Relaxed surfaces of CsLa12Zn6Ge5AsO13 (P21/m)

Miller indices refer to the conventional cell with roughly a = 7.2 Å, b = 4.1 Å, c = 50.8 Å, beta = 92.7°. A slab's termination, or an adsorbate's site, needn't be the most stable one. Unless it was free, the lattice is the bulk crystal's, which may come from another functional.

A (213) slab (8 As, 8 Cs, 40 Ge, 96 La, 104 O and 48 Zn atoms), relaxed in r2SCAN:
304
Lattice="10.951 0 0 -3.0982 51.6603 0 0 0 26.9166" pbc="T T F"
Cs 4.908 27.453 7.274
Ge 1.365 8.285 8.31
Ge 4.884 23.754 8.316
Zn 3.674 8.259 8.435
As 3.605 30.619 8.398
Ge -0.884 38.21 8.377
O 10.441 3.444 8.48
La 6.384 10.918 8.497
Ge 9.16 16.454 8.474
Cs -1.082 27.524 8.509
O 8.222 33.385 8.525
Zn 1.423 38.131 8.459
La 4.113 40.777 8.529
Ge 6.877 46.371 8.473
La 10.396 5.692 8.828
O 2.722 19.381 8.762
Zn 7.066 24.211 8.772
La 6.033 32.672 8.825
La 8.187 35.626 8.89
O 0.379 49.381 8.886
O 6.478 13.08 8.997
La 0.522 18.661 8.997
O 4.205 42.944 9.007
La -1.788 48.683 9.006
La 8.194 2.715 9.104
O 4.321 11.443 9.108
La 2.675 21.624 9.108
O 2.056 41.293 9.152
Zn 7.037 16.189 9.343
O 6.061 34.928 9.344
Zn 4.74 46.028 9.321
O 6.187 1.282 9.424
O 8.309 5.03 9.412
La 0.445 51.594 9.438
La 4.307 13.728 9.491
O 0.52 20.915 9.488
Zn 1.823 29.81 9.539
La 2.023 43.581 9.519
O -1.81 51.091 9.494
Zn 8.027 8.11 9.607
Zn 5.755 37.953 9.644
Ge 7.466 30.059 9.721
O 3.256 3.164 9.826
Ge 5.661 8.062 9.816
La -0.455 10.54 9.798
La 8.211 40.398 9.84
Ge 3.395 37.918 9.856
La 0.925 2.539 10.007
Ge 2.014 16.002 10.008
La -1.207 32.423 10.025
Ge -0.271 45.882 10.001
La 3.341 5.436 10.145
O 8.084 10.968 10.088
O 1.001 33.171 10.107
O 5.798 40.836 10.131
La 4.285 18.437 10.195
O 6.485 19.198 10.275
Zn 0.258 24.169 10.299
As 8.886 24.214 10.276
Zn 5.071 29.884 10.297
La 1.102 35.391 10.283
La 1.961 48.284 10.263
O 9.47 1.328 10.448
O 1.009 4.944 10.414
O -0.564 12.693 10.398
Zn -0.439 15.863 10.402
La 6.55 21.422 10.443
O 8.103 42.554 10.43
Zn -2.708 45.738 10.376
O 4.149 48.978 10.363
O -1.258 34.86 10.503
La 8.212 13.448 10.553
La 5.925 43.309 10.584
Zn 1.173 7.871 10.741
O 4.238 20.851 10.709
La 4.221 51.262 10.683
Zn 4.421 23.908 10.758
Zn -1.11 37.747 10.81
O 1.898 50.628 10.865
La 3.451 10.376 10.996
O 5.11 32.859 11.013
La 1.166 40.232 11.029
O -0.356 18.856 11.23
O -2.593 48.776 11.165
La 5.055 2.411 11.313
O 7.333 3.141 11.253
Ge 9.719 7.884 11.337
As 0.343 29.713 11.339
Cs 6.417 26.784 11.384
La 2.765 32.244 11.353
La 5.116 35.22 11.45
Ge 7.435 37.731 11.38
La 7.368 5.442 11.489
O 1.152 10.808 11.51
O 3.481 12.757 11.476
Ge 5.83 15.722 11.471
La 8.235 18.251 11.474
O 1.185 42.613 11.504
Ge 3.536 45.542 11.477
La 5.936 48.048 11.454
O 2.823 0.749 11.65
La -0.358 21.222 11.634
Ge 2.136 23.711 11.561
Zn 8.806 29.565 11.634
O -1.137 40.66 11.553
O 4.962 4.777 11.689
La -2.68 51.072 11.718
O 2.796 34.611 11.8
La 1.096 13.263 11.918
Zn 3.425 15.7 11.939
O 8.279 20.634 11.947
La -1.19 43.123 11.948
Zn 1.123 45.556 11.965
O 6.05 50.361 12.026
Zn 5.048 7.66 12.205
Zn 2.789 37.515 12.246
O 0.394 2.817 12.257
La 7.379 10.104 12.338
O -1.934 32.606 12.317
La 5.093 39.969 12.373
O 3.549 18.634 12.512
Ge 2.667 7.55 12.622
Zn 8.255 23.629 12.593
Ge 4.298 29.617 12.589
La 6.631 31.899 12.633
O 1.191 48.417 12.591
La 9.004 2.189 12.697
O 7.417 12.438 12.722
Ge 0.395 37.396 12.675
O 6.684 0.49 12.834
La 0.348 5.176 12.765
O 5.053 10.63 12.826
Ge 9.827 15.478 12.797
La 1.189 17.92 12.791
As 5.828 23.357 12.85
La -1.976 34.956 12.812
O 5.135 42.306 12.757
Ge 7.555 45.34 12.809
La -1.126 47.747 12.822
O 2.766 40.494 12.859
La 3.507 20.99 12.978
Cs -0.367 26.554 12.955
O 9.028 4.57 13.115
Zn 2.013 29.295 13.129
O 6.664 34.286 13.089
La 1.135 50.774 13.089
Zn 7.483 15.421 13.229
La 5.083 12.993 13.276
O 1.221 20.285 13.267
La 2.792 42.856 13.313
Zn 5.191 45.28 13.251
O -1.188 50.091 13.321
O 4.351 2.609 13.596
La 0.371 9.843 13.604
O 1.941 32.414 13.65
La -1.92 39.706 13.64
Zn 8.923 7.42 13.665
Zn 6.631 37.279 13.687
La 2.027 1.925 13.828
O 7.45 18.413 13.827
Zn 1.15 23.405 13.788
O 5.085 48.129 13.801
La -0.345 31.709 13.939
Cs 3.53 26.145 13.961
O 10.528 0.549 14.083
La 4.289 4.952 14.095
Ge 6.559 7.359 14.107
O 0.397 12.205 14.057
La 5.138 17.743 14.104
As 8.286 29.343 14.067
La 1.974 34.779 14.125
Ge 4.287 37.222 14.12
O -1.89 42.069 14.09
O 8.979 10.393 14.16
Ge 2.768 15.304 14.242
O 6.697 40.262 14.194
La 2.815 47.523 14.151
La 5.11 50.51 14.22
O 1.972 4.283 14.326
La 7.483 20.8 14.283
Ge -1.135 23.082 14.327
Zn 5.858 29.07 14.323
Ge 0.495 45.149 14.294
O -0.386 34.066 14.405
La 9.021 12.731 14.544
O 5.097 20.093 14.599
La 6.735 42.595 14.579
Zn 0.374 15.184 14.671
Zn -1.885 45.039 14.711
O 2.768 49.883 14.66
O 8.064 2.339 14.891
Zn 2.04 7.144 14.951
La 4.352 9.576 14.968
O 5.835 32.065 14.97
Zn -0.262 37 14.977
La 2.066 39.436 14.999
O 0.367 18.089 15.116
La 5.842 1.628 15.198
O -1.8 47.922 15.227
O 3.438 0.291 15.267
Zn 5.307 23.135 15.282
La 3.52 31.478 15.282
Ge -0.374 7.157 15.44
O 1.978 10.086 15.413
O 4.299 12.039 15.363
Ge 1.026 28.988 15.355
La 5.878 34.449 15.443
Ge 8.284 36.977 15.446
O -0.318 39.943 15.441
O 2.01 41.891 15.406
La 6.746 47.257 15.427
La 8.177 4.651 15.463
Ge 6.678 14.968 15.537
La 8.998 17.479 15.467
Cs 7.697 25.916 15.533
La 0.398 20.455 15.563
As 2.819 22.986 15.578
Ge 4.395 44.815 15.58
La -1.893 50.289 15.604
O 3.519 33.843 15.687
O 6.78 49.558 15.663
O 5.755 3.923 15.752
La 1.996 12.467 15.888
O 9.004 19.84 15.903
La -0.288 42.324 15.92
O 1.264 2.071 16.052
Zn 4.272 14.952 16.106
La 9.893 1.438 16.233
Zn -1.258 28.791 16.159
O -1.075 31.849 16.207
Zn 1.99 44.828 16.176
La 8.189 9.391 16.332
O 4.421 17.839 16.414
La 5.901 39.251 16.364
Zn 5.871 6.962 16.541
O 6.011 10.146 16.487
La 7.564 31.278 16.473
Zn 3.601 36.837 16.515
O 3.727 40.007 16.518
O 2.154 47.756 16.503
O 4.644 51.371 16.469
O 9.964 3.721 16.554
La 2.061 17.309 16.633
Zn 9.043 22.815 16.619
Zn 2.904 28.53 16.618
As 5.227 28.486 16.64
O 7.629 33.501 16.641
La 1.202 4.416 16.654
La -1.123 34.262 16.721
O 8.316 11.863 16.786
O 2.162 19.528 16.809
O 6.03 41.731 16.828
La -0.179 47.263 16.771
Ge 3.433 6.817 16.916
La 4.369 20.277 16.892
Ge 1.149 36.698 16.908
La 2.237 50.161 16.909
La 5.903 12.301 17.077
Ge -0.233 14.781 17.06
La 3.617 42.159 17.119
Ge -2.499 44.638 17.1
O -0.094 49.535 17.09
Ge 6.648 22.64 17.196
Zn 8.359 14.746 17.272
Zn 6.086 44.59 17.309
O 4.973 1.609 17.422
La 1.139 9.118 17.398
Zn 1.34 22.89 17.378
O 2.642 31.784 17.428
La -1.144 38.972 17.425
La 2.718 1.105 17.478
O 5.805 47.669 17.505
O -3.024 51.417 17.493
Zn 9.374 6.671 17.596
O 8.052 17.771 17.573
Zn 7.077 36.51 17.573
O 1.106 11.407 17.764
La 0.487 31.076 17.809
O -1.158 41.256 17.809
La 5.92 49.984 17.813
La 4.951 4.017 17.911
O 9.909 9.755 17.91
La 2.641 34.038 17.919
O 7.635 39.619 17.919
O 2.784 3.318 18.03
La 5.926 17.073 18.026
La 8.081 20.027 18.091
Zn 7.048 28.489 18.145
La 3.718 47.007 18.088
O 0.441 33.318 18.154
Ge 7.237 6.329 18.444
La 10.001 11.923 18.387
O 5.892 19.314 18.391
Cs 4.244 25.176 18.407
Ge 4.953 36.245 18.442
La 7.73 41.781 18.419
O 3.673 49.255 18.436
Ge 4.047 14.489 18.54
Zn 1.739 14.569 18.457
As -0.442 22.08 18.518
Zn -0.511 44.44 18.482
Ge -1.721 28.946 18.6
Ge 1.797 44.414 18.607
Cs 9.206 25.246 19.642

A (213) slab (8 As, 8 Cs, 40 Ge, 96 La, 104 O and 48 Zn atoms), relaxed in r2SCAN with the first 122 atoms held:
304
Lattice="10.951 0 0 -3.0982 51.6603 0 0 0 26.8909" pbc="T T F"
La 8.215 4.579 11.401
Ge -0.389 7.018 11.418
O 4.304 11.897 11.45
Cs 7.424 25.984 11.428
O 3.522 0.128 11.452
O -0.362 40.022 11.452
Ge 4.331 44.902 11.484
La 6.679 47.343 11.502
O 1.958 10.058 11.551
Ge 6.651 14.936 11.583
La 9 17.367 11.6
Zn -1.117 28.914 11.615
O 3.547 33.851 11.625
La -1.925 50.347 11.629
O 5.868 3.897 11.728
La 0.383 20.414 11.72
As 2.732 22.778 11.726
La -0.362 42.375 11.911
Zn 1.985 44.813 11.927
La 1.958 12.411 12.011
Zn 4.304 14.851 12.027
O 6.679 49.688 11.96
O 9.006 19.711 12.066
O -1.153 31.949 12.166
Zn 3.549 36.809 12.205
La 5.895 39.25 12.22
O 1.174 1.972 12.272
Zn 5.868 6.847 12.304
La 8.215 9.285 12.32
As 5.12 28.882 12.506
La 7.47 31.246 12.511
O 1.985 47.764 12.504
La 9.778 1.313 12.603
O 4.306 17.809 12.607
Zn 8.97 22.747 12.616
La -1.147 34.293 12.632
Ge 1.202 36.725 12.649
La 1.174 4.317 12.73
Ge 3.521 6.759 12.747
O 5.895 41.602 12.68
O 8.215 11.638 12.78
Cs 0.429 25.676 12.803
O 3.549 39.764 12.782
Ge 8.242 44.642 12.814
La -0.362 47.081 12.831
O 4.331 51.532 12.78
O 5.868 9.799 12.881
Ge -0.389 14.679 12.914
La 1.956 17.127 12.93
Zn 2.729 28.692 12.877
O 7.461 33.597 12.959
La 1.984 50.087 12.957
O 9.779 3.636 13.058
La 4.316 20.155 13.077
Ge 6.668 22.573 13.096
La 3.548 42.116 13.241
La 5.868 12.151 13.34
Zn 5.895 44.553 13.257
O -0.362 49.426 13.289
Zn 8.215 14.588 13.357
O 1.95 19.48 13.383
O 2.773 31.661 13.508
Zn 7.458 36.552 13.534
O 5.084 1.715 13.602
Zn 9.778 6.587 13.634
La 1.174 9.025 13.65
La -1.145 38.989 13.551
Ge 9.005 28.568 13.795
La 0.406 30.985 13.814
O 5.895 47.505 13.833
La 2.739 1.054 13.934
O 8.213 17.544 13.931
Zn 1.993 22.449 14.014
La 2.766 34.014 13.96
Ge 5.112 36.462 13.977
O -1.146 41.342 14.01
La 5.084 4.059 14.06
Ge 7.432 6.499 14.077
O 1.174 11.377 14.109
Cs 4.293 25.464 14.088
O 7.459 39.503 14.111
Ge 1.201 44.382 14.144
O -2.707 51.269 14.111
O 9.778 9.539 14.211
Ge 3.52 14.416 14.242
La 3.548 46.823 14.161
La 5.869 16.847 14.259
Zn 6.703 28.394 14.274
O 0.417 33.332 14.284
La 5.896 49.828 14.288
O 2.738 3.377 14.387
La 8.203 19.895 14.379
As -0.398 22.259 14.385
La 7.459 41.856 14.571
Zn -1.146 44.293 14.587
O 3.548 49.169 14.619
La 9.779 11.891 14.67
Zn 1.174 14.332 14.686
O 5.876 19.191 14.725
O 6.667 31.43 14.825
O 8.995 1.453 14.931
Zn 0.418 36.29 14.864
La 2.764 38.73 14.88
Zn 2.738 6.328 14.964
La 5.084 8.766 14.98
As 1.99 28.362 15.165
La 4.34 30.727 15.171
O -1.146 47.244 15.163
La 6.647 0.793 15.262
O 1.175 17.29 15.266
Zn 5.84 22.227 15.276
La 6.674 33.774 15.291
Ge -1.928 36.205 15.308
O 2.765 41.083 15.34
La 8.995 3.798 15.389
Ge 0.391 6.239 15.407
O 5.084 11.118 15.439
O 0.418 39.244 15.441
O 1.201 51.013 15.439
Cs 8.25 25.157 15.462
Ge 5.111 44.123 15.473
La 7.459 46.562 15.49
Ge 4.57 29.783 8.05
Cs -0.779 27.065 8.206
Ge -0.071 37.533 8.289
Ge 2.252 7.511 8.41
O -1.919 32.669 8.393
Zn 2.24 37.457 8.351
La 4.909 40.115 8.442
O 0.409 2.675 8.46
Zn 4.568 7.469 8.469
La 7.234 10.114 8.536
Ge 7.663 45.624 8.491
Ge 9.975 15.599 8.584
As 5.594 22.953 8.744
Cs 3.729 25.975 8.687
La 6.822 31.947 8.718
La -1.964 34.913 8.745
La 0.333 4.896 8.814
O 3.51 18.544 8.826
O 1.158 48.627 8.805
Zn 7.838 23.354 8.911
La 9.086 1.909 9.002
O 4.988 42.274 8.965
La -1.016 47.902 8.988
O 5.162 10.617 9.113
O 7.306 12.272 9.077
La 1.301 17.797 9.131
Zn 2.588 29.262 9.121
O 2.844 40.616 9.054
La 3.455 20.747 9.203
O 6.867 34.234 9.225
O 7.034 0.526 9.293
O 9.185 4.23 9.326
Zn 5.501 45.342 9.301
La 1.196 50.836 9.298
Zn 7.831 15.36 9.418
O -1.038 50.273 9.42
La 5.133 12.906 9.524
Zn 6.55 37.236 9.522
La 2.817 42.903 9.451
Zn 8.911 7.297 9.621
O 1.332 20.077 9.637
La -1.942 39.746 9.733
O 4.146 2.459 9.754
La 0.38 9.753 9.846
Ge 4.191 37.256 9.794
Ge 6.529 7.266 9.892
As 8.234 29.498 9.873
La -0.384 31.715 9.884
O 1.8 32.496 9.912
La 1.843 1.763 10.034
O 6.599 40.156 10.034
Ge 0.506 45.164 10.004
O 8.928 10.163 10.145
Ge 2.823 15.179 10.13
Zn 1.035 23.262 10.147
Zn 5.744 29.116 10.076
La 1.912 34.701 10.129
La 4.227 4.664 10.163
La 2.73 47.542 10.199
La 5.053 17.584 10.306
Ge -1.256 23.327 10.282
O 4.915 48.219 10.278
O 10.349 0.517 10.366
O 7.241 18.35 10.37
O -0.438 34.182 10.358
O -2.062 41.883 10.361
Zn -1.932 45.024 10.425
O 1.893 4.147 10.455
O 0.259 11.904 10.458
Zn 0.375 15.019 10.537
La 6.721 42.635 10.548
La 9.042 12.648 10.642
La 7.339 20.555 10.578
La 5.001 50.502 10.561
Zn -0.282 37.057 10.719
Zn 2.023 7.054 10.837
O 4.983 20.022 10.806
O 2.666 49.946 10.758
O 5.89 32.157 10.906
La 1.962 39.527 10.918
La 4.277 9.545 11.003
Ge 1.194 28.92 11.045
O 8.191 2.299 11.118
Zn 5.18 22.964 11.202
La 3.53 31.508 11.156
Ge 8.252 37.043 11.242
O -1.858 48.059 11.174
La 5.892 1.578 11.279
O 0.41 18.028 11.335
La 5.89 34.503 11.319
O 1.994 41.893 11.422
O 2.729 9.248 15.469
Ge 7.421 14.098 15.649
La 9.784 16.637 15.572
O 4.312 33.112 15.556
La -1.17 49.563 15.612
O 6.58 3.082 15.717
La 1.193 19.633 15.735
Zn -0.457 28.177 15.689
Ge 3.528 22.221 15.846
O 7.482 48.842 15.773
La 0.446 41.596 15.888
La 2.761 11.614 15.973
O 9.783 18.984 15.985
O 2.056 1.195 16.133
O -0.26 31.119 16.085
Zn 2.7 44.086 16.054
Zn 5.004 14.084 16.172
La 6.632 38.493 16.248
La 10.672 0.639 16.33
La 8.953 8.506 16.343
La 8.335 30.586 16.312
Zn 4.347 36.121 16.353
O 4.463 39.237 16.433
O 2.829 46.993 16.436
Zn 6.655 6.117 16.466
O 6.784 9.258 16.53
O 5.16 16.958 16.533
O 8.433 32.79 16.521
O 5.324 50.624 16.524
O 10.759 2.922 16.613
Ge 5.978 27.814 16.609
La -0.33 33.557 16.585
La 1.993 3.599 16.692
Zn 3.687 27.879 16.744
O 6.746 40.978 16.746
La 0.496 46.476 16.728
La 2.81 16.44 16.762
Zn -1.022 22.024 16.815
Ge 1.899 35.962 16.761
Ge 4.217 5.977 16.887
O 9.074 10.985 16.857
La 2.879 49.378 16.856
O 2.923 18.645 16.979
La 5.106 19.426 17.007
As 7.44 21.643 17.018
La 4.342 41.388 17.045
Ge -1.806 43.875 16.999
Ge 0.532 13.885 17.097
O 0.576 48.682 17.137
La 6.665 11.394 17.158
O 3.39 31.064 17.254
Zn 6.763 43.844 17.27
La 1.906 8.237 17.44
Zn 9.123 13.905 17.368
La -0.411 38.235 17.367
O 5.761 0.868 17.471
Zn 7.842 35.781 17.473
La 3.526 0.305 17.592
Zn 10.173 5.799 17.59
O 6.489 46.911 17.565
O -2.311 50.615 17.598
O 8.807 16.907 17.666
La 1.268 30.394 17.687
O 1.878 10.524 17.837
Zn 2.135 21.878 17.77
La 3.422 33.344 17.76
O 8.367 38.869 17.814
O -0.439 40.524 17.778
La 5.738 3.238 17.903
O -0.265 8.867 17.926
La 6.588 49.232 17.889
Zn 7.836 27.787 17.98
O 3.565 2.514 18.086
La 6.686 16.228 18.146
As -0.872 28.187 18.147
O 1.212 32.597 18.065
La 4.39 46.245 18.077
La 8.852 19.193 18.173
Cs 0.994 25.166 18.204
Ge 5.699 35.542 18.307
Ge 8.01 5.517 18.4
La -0.186 11.026 18.449
La 8.439 41.027 18.355
Zn 0.155 43.672 18.421
O 4.313 48.466 18.431
Zn 2.482 13.684 18.54
O 6.641 18.472 18.498
Ge 2.47 43.63 18.48
Ge 4.794 13.607 18.602
Cs 5.501 24.076 18.685
Ge 0.152 21.358 18.841

A (212) slab (8 As, 8 Cs, 40 Ge, 96 La, 104 O and 48 Zn atoms), relaxed in r2SCAN with the first 130 atoms held:
304
Lattice="10.951 0 0 4.7225 51.2099 0 0 0 29.406" pbc="T T F"
La 5.869 1.527 12.44
La 8.215 4.536 12.41
Zn 4.304 14.826 12.502
O 7.461 33.596 12.46
La 1.958 12.389 12.613
Zn 2.729 28.693 12.632
O 5.895 47.53 12.61
O 3.522 0.093 12.692
Zn 8.97 22.742 12.68
Cs 11.38 25.677 12.715
O 5.868 3.871 12.772
La 9.806 39.011 12.77
O 4.306 17.811 12.927
Zn 7.458 36.577 12.88
La 5.896 49.873 12.944
La 14.499 46.866 12.972
La 8.215 9.283 13.084
O 13.724 31.69 13.108
O 9.805 41.385 13.106
Ge 12.152 44.428 13.082
Zn 5.868 6.848 13.194
Ge 6.668 22.594 13.168
La 1.956 17.146 13.286
La 4.316 20.178 13.275
Ge 5.112 36.509 13.327
O 7.459 39.553 13.303
O 14.499 49.232 13.308
O 1.174 1.978 13.415
O 8.215 11.657 13.421
Ge 10.562 14.7 13.397
La 11.357 31.032 13.448
La 13.717 34.064 13.438
Zn 9.805 44.362 13.529
Ge 3.521 6.782 13.641
O 5.868 9.825 13.617
O 1.95 19.52 13.615
Ge 9.005 28.616 13.555
La 7.459 41.927 13.64
La 9.778 1.337 13.78
La 1.174 4.343 13.751
Zn 8.215 14.633 13.844
O 11.368 33.399 13.796
La 5.868 12.198 13.953
Cs 4.293 25.532 14.009
Zn 6.703 28.468 14.043
O 9.805 47.339 13.952
O 12.152 51.117 14.031
O 9.779 3.68 14.113
Zn 12.944 22.517 14.091
La 13.715 38.821 14.111
Zn 11.37 36.383 14.222
O 8.213 17.614 14.264
La 7.459 46.674 14.314
La 9.805 49.683 14.283
La 1.174 9.092 14.425
O 6.667 31.528 14.435
O 13.716 41.195 14.448
Ge 5.111 44.237 14.423
Zn 9.778 6.657 14.536
As 10.553 22.347 14.472
La 5.869 16.936 14.627
La 8.203 19.985 14.589
O 11.369 39.364 14.645
O 7.459 49.039 14.65
Ge 3.52 14.507 14.736
Ge 9.023 36.322 14.67
O 5.084 1.79 14.756
O 1.174 11.465 14.761
La 4.34 30.844 14.817
La 6.674 33.893 14.779
As 12.941 28.483 14.934
Zn 13.716 44.172 14.87
Ge 7.432 6.592 14.983
O 9.778 9.635 14.958
O 5.876 19.301 14.971
La 11.369 41.737 14.981
La 2.739 1.147 15.123
La 5.084 4.155 15.092
O 4.33 33.215 15.142
Zn 12.125 14.446 15.184
La 9.779 12.008 15.295
Zn 10.55 28.312 15.315
O 13.715 47.149 15.293
Zn 5.84 22.361 15.363
Cs 8.25 25.297 15.398
O 5.114 50.922 15.375
O 2.738 3.491 15.455
La 6.675 38.631 15.453
O 12.127 17.43 15.61
Zn 4.328 36.196 15.562
La 13.716 49.493 15.626
La 11.369 46.486 15.655
La 5.084 8.902 15.766
O 10.593 31.31 15.791
O 6.675 41.004 15.789
Ge 9.022 44.047 15.765
Zn 2.738 6.467 15.877
Ge 3.538 22.213 15.851
La 9.777 16.765 15.968
La 12.137 19.797 15.958
Ge 12.932 36.129 16.009
O 4.328 39.172 15.985
O 11.369 48.851 15.991
O 8.995 1.597 16.098
O 5.084 11.276 16.103
Ge 7.432 14.32 16.079
La 8.227 30.651 16.131
La 10.587 33.683 16.12
Ge 5.875 28.236 16.238
Zn 6.675 43.981 16.212
Ge 11.342 6.402 16.324
O 2.738 9.444 16.3
O 9.77 19.139 16.298
La 4.328 41.546 16.322
La 8.995 3.963 16.434
La 6.647 0.956 16.462
Zn 5.085 14.253 16.526
O 8.237 33.018 16.479
La 2.737 11.818 16.636
O 6.675 46.958 16.634
Cs 12.114 25.152 16.691
Zn 3.573 28.087 16.726
O 9.021 50.736 16.714
O 6.648 3.299 16.796
Zn 9.814 22.136 16.774
La 10.585 38.441 16.793
O 5.082 17.234 16.946
Zn 8.239 36.003 16.904
La 4.328 46.294 16.996
La 6.674 49.302 16.966
Cs 2.524 24.101 8.602
Cs 8.46 25.717 8.904
Ge 3.796 37.072 8.907
Zn 6.104 37.106 9.03
Ge 2.27 7.332 9.255
Zn 4.584 7.284 9.344
La 7.293 9.93 9.265
O 12.863 32.193 9.342
As 8.176 29.274 9.525
O 0.407 2.488 9.571
O 7.435 12.149 9.608
La 10.68 31.481 9.631
La 12.846 34.473 9.561
La 11.286 4.728 9.8
O 5.262 10.501 9.876
O 10.704 33.772 9.981
La 5.237 12.806 10.134
Ge 4.511 45.043 10.065
La 9.083 1.75 10.156
Ge 5.133 25.734 10.234
La 12.881 39.434 10.247
O 8.978 48.004 10.208
Zn 10.325 36.924 10.333
O 9.188 4.086 10.356
Zn 8.916 7.16 10.402
Ge 3.011 15.119 10.365
La 6.8 47.282 10.442
O 7.022 0.378 10.518
O 7.43 18.229 10.5
Zn 3.222 27.243 10.461
Zn 6.364 27.906 10.524
Ge 8.005 36.9 10.469
La 11.341 9.623 10.594
La 9.017 50.229 10.585
Ge 12.214 28.828 10.72
O 5.732 32.163 10.699
O 12.846 41.672 10.697
Ge 6.543 7.152 10.774
La 5.237 17.484 10.786
La 7.3 20.485 10.812
La 3.558 31.377 10.807
O 10.722 39.937 10.847
O 6.783 49.664 10.757
O 4.14 2.342 10.877
O 8.924 10.101 10.911
La 5.834 34.375 10.893
Zn 13.302 44.715 10.872
O 11.204 11.822 11.09
O 5.262 19.755 11.148
La 10.668 42.236 11.105
La 1.839 1.661 11.189
La 4.228 4.566 11.173
Zn 11.789 15.018 11.219
Zn 9.747 28.629 11.222
O 3.464 33.82 11.168
La 9.011 12.557 11.305
Zn 3.623 36.77 11.356
O 1.891 4.064 11.486
Zn 4.909 23.521 11.517
O 10.355 0.43 11.586
La 5.853 39.222 11.584
Ge 8.328 44.617 11.595
Zn 2.039 6.997 11.706
As 2.581 22.542 11.701
La 10.553 46.993 11.659
O 12.73 47.684 11.698
La 4.307 9.493 11.764
O 9.852 31.807 11.786
Ge 6.729 14.906 11.936
O 11.227 18.076 11.919
Ge 12.166 36.686 11.904
La 12.819 49.974 11.87
La 9.019 17.358 11.973
La 7.386 31.15 12.04
O 14.448 39.639 11.975
Zn 5.885 44.493 12.012
O 4.316 11.895 12.134
La 11.379 20.338 12.105
La 9.773 34.195 12.081
O 5.77 41.393 12.103
O 10.482 49.426 12.094
O 8.187 2.243 12.244
Ge 10.565 7.019 12.214
O 1.992 9.963 12.296
O 8.977 19.799 12.291
As 5.088 29.068 12.325
La 14.536 42.118 12.279
La 8.958 8.711 17.127
As 7.455 21.762 17.081
O 3.566 31.03 17.115
O 10.551 40.866 17.11
Ge 12.93 43.81 17.192
O 15.307 48.586 17.162
O 2.061 1.403 17.312
O 6.773 9.436 17.303
La 2.77 16.635 17.325
La 12.115 30.491 17.301
O 8.227 38.935 17.272
Zn 6.658 6.337 17.394
O 9.046 11.19 17.431
La 5.157 19.679 17.366
La 3.524 33.472 17.433
La 10.675 0.855 17.536
Ge 11.328 14.143 17.502
O 12.267 32.753 17.487
Ge 5.814 35.923 17.47
O 2.692 19.022 17.62
La 8.236 41.337 17.642
O 10.764 3.146 17.708
La 1.99 3.836 17.747
As 9.962 28.287 17.705
Zn 10.504 43.832 17.7
Ge 4.215 6.212 17.811
La 6.69 11.608 17.822
O 13.139 50.399 17.82
Zn 7.634 27.308 17.889
O 10.653 46.765 17.92
Zn 8.92 14.059 18.05
La 3.533 38.272 18.101
O 9.08 17.009 18.238
Zn 2.797 22.2 18.184
Zn 11.705 35.811 18.187
La 8.315 46.263 18.233
La 10.704 49.168 18.217
La 1.875 8.593 18.301
O 7.281 31.074 18.258
O 12.29 39.007 18.316
Zn 10.192 6.114 18.534
La 6.71 16.454 18.513
O 14.571 40.728 18.495
O 8.403 48.487 18.529
O 5.761 1.165 18.649
O 1.821 10.892 18.559
La 8.985 19.452 18.599
La 5.243 30.345 18.594
La 7.306 33.345 18.62
Ge 6 43.677 18.632
O 10.649 9.157 18.709
O 6.811 18.666 18.707
Ge 11.28 22.001 18.686
La 3.526 0.601 18.821
La 12.154 41.206 18.812
Ge 4.538 13.929 18.937
Zn 6.179 22.923 18.882
Zn 9.321 23.586 18.945
O 5.113 32.6 18.906
O 5.521 50.451 18.888
La 5.743 3.547 18.964
Ge 9.532 35.71 19.041
Zn 14.578 43.669 19.004
O 14.306 46.743 19.05
Zn 2.218 13.905 19.073
O 3.565 2.825 19.198
La 10.613 11.395 19.159
Ge 7.41 25.095 19.172
La 14.412 49.079 19.25
Ge 8.032 5.786 19.341
La 7.307 38.023 19.272
O 1.839 17.057 19.425
O 7.281 40.328 19.53
La 12.208 46.101 19.606
La 10.648 16.356 19.845
La 1.863 19.348 19.775
O 5.108 38.68 19.798
O 12.136 48.341 19.835
As 4.367 21.556 19.881
O 10.631 18.636 20.064
La 5.25 40.899 20.141
Zn 7.959 43.545 20.062
Ge 10.274 43.497 20.151
Zn 6.439 13.723 20.376
Ge 8.747 13.757 20.499
Cs 4.083 25.112 20.502
Cs 10.02 26.728 20.804
